Relaxed crystal structures

SrGeO3 (Pm-3m), relaxed in r2SCAN:
{"group": "Pm-3m", "cell": {"a": 3.803}, "sites": [["Sr", "1b", 0.5, 0.5, 0.5], ["Ge", "1a", 0, 0, 0], ["O", "3d", 0.5, 0, 0]]}

SrBeO2 (Cmce), relaxed in r2SCAN:
{"group": "Cmce", "cell": {"a": 5.254, "b": 10.098, "c": 6.901}, "sites": [["Sr", "8f", 0, 0.1634, 0.0657], ["Be", "8f", 0, 0.0531, 0.6382], ["O", "8e", 0.25, 0.3944, 0.25], ["O", "8f", 0, 0.11, 0.4112]]}

SrBeO2 (C2/c), no spin, relaxed in r2SCAN:
{"group": "C2/c", "cell": {"a": 5.252, "b": 10.075, "c": 6.917, "beta": 92.16}, "sites": [["Sr", "8f", 0.7547, 0.9123, 0.0664], ["Be", "8f", 0.7519, 0.8026, 0.6381], ["O", "8f", 0.7335, 0.8607, 0.4125], ["O", "4e", 0, 0.134, 0.25], ["O", "4e", 0, 0.6592, 0.25]]}

Li2SrO2 (P-3m1), relaxed in r2SCAN:
{"group": "P-3m1", "cell": {"a": 3.497, "c": 5.647}, "sites": [["Sr", "1a", 0, 0, 0], ["Li", "2d", "1/3", "2/3", 0.6059], ["O", "2d", "1/3", "2/3", 0.2683]]}

Sr2Al2O5 (Ima2), relaxed in r2SCAN:
{"group": "Ima2", "cell": {"a": 14.862, "b": 5.547, "c": 5.424}, "sites": [["Sr", "8c", 0.1116, 0.0121, 0.5], ["Al", "4a", 0, 0, 0.0037], ["Al", "4b", 0.25, 0.9281, 0.9766], ["O", "8c", 0.9927, 0.2522, 0.2526], ["O", "8c", 0.1414, 0.0491, 0.0142], ["O", "4b", 0.25, 0.8255, 0.6706]]}

Sr2Be3O5 (P321), relaxed in r2SCAN:
{"group": "P321", "cell": {"a": 4.552, "c": 6.912}, "sites": [["Sr", "2d", "1/3", "2/3", 0.685], ["Be", "1a", 0, 0, 0], ["Be", "2d", "1/3", "2/3", 0.0959], ["O", "2d", "1/3", "2/3", 0.3293], ["O", "3e", 0.3353, 0, 0]]}

SrSiO3 (Pm-3m), relaxed in r2SCAN:
{"group": "Pm-3m", "cell": {"a": 3.658}, "sites": [["Sr", "1b", 0.5, 0.5, 0.5], ["Si", "1a", 0, 0, 0], ["O", "3d", 0.5, 0, 0]]}

Sr2Be3O5 (P-6), no spin, relaxed in r2SCAN:
{"group": "P-6", "cell": {"a": 4.548, "c": 13.893}, "sites": [["O", "1c", "1/3", "2/3", 0], ["Sr", "1e", "2/3", "1/3", 0], ["Be", "2g", 0, 0, 0.1608], ["Be", "2h", "1/3", "2/3", 0.115], ["Be", "2i", "2/3", "1/3", 0.2078], ["O", "6l", 0.3354, 0.0002, 0.1608], ["O", "2i", "2/3", "1/3", 0.3242], ["Sr", "2h", "1/3", "2/3", 0.3188], ["Sr", "1f", "2/3", "1/3", 0.5], ["O", "1d", "1/3", "2/3", 0.5]]}

Sr3(PO4)2 (R-3m), relaxed in r2SCAN:
{"group": "R-3m", "cell": {"a": 5.391, "c": 19.82}, "sites": [["Sr", "3a", 0, 0, 0], ["Sr", "6c", 0, 0, 0.2066], ["P", "6c", 0, 0, 0.4067], ["O", "6c", 0, 0, 0.3294], ["O", "18h", 0.844, 0.156, 0.4332]]}
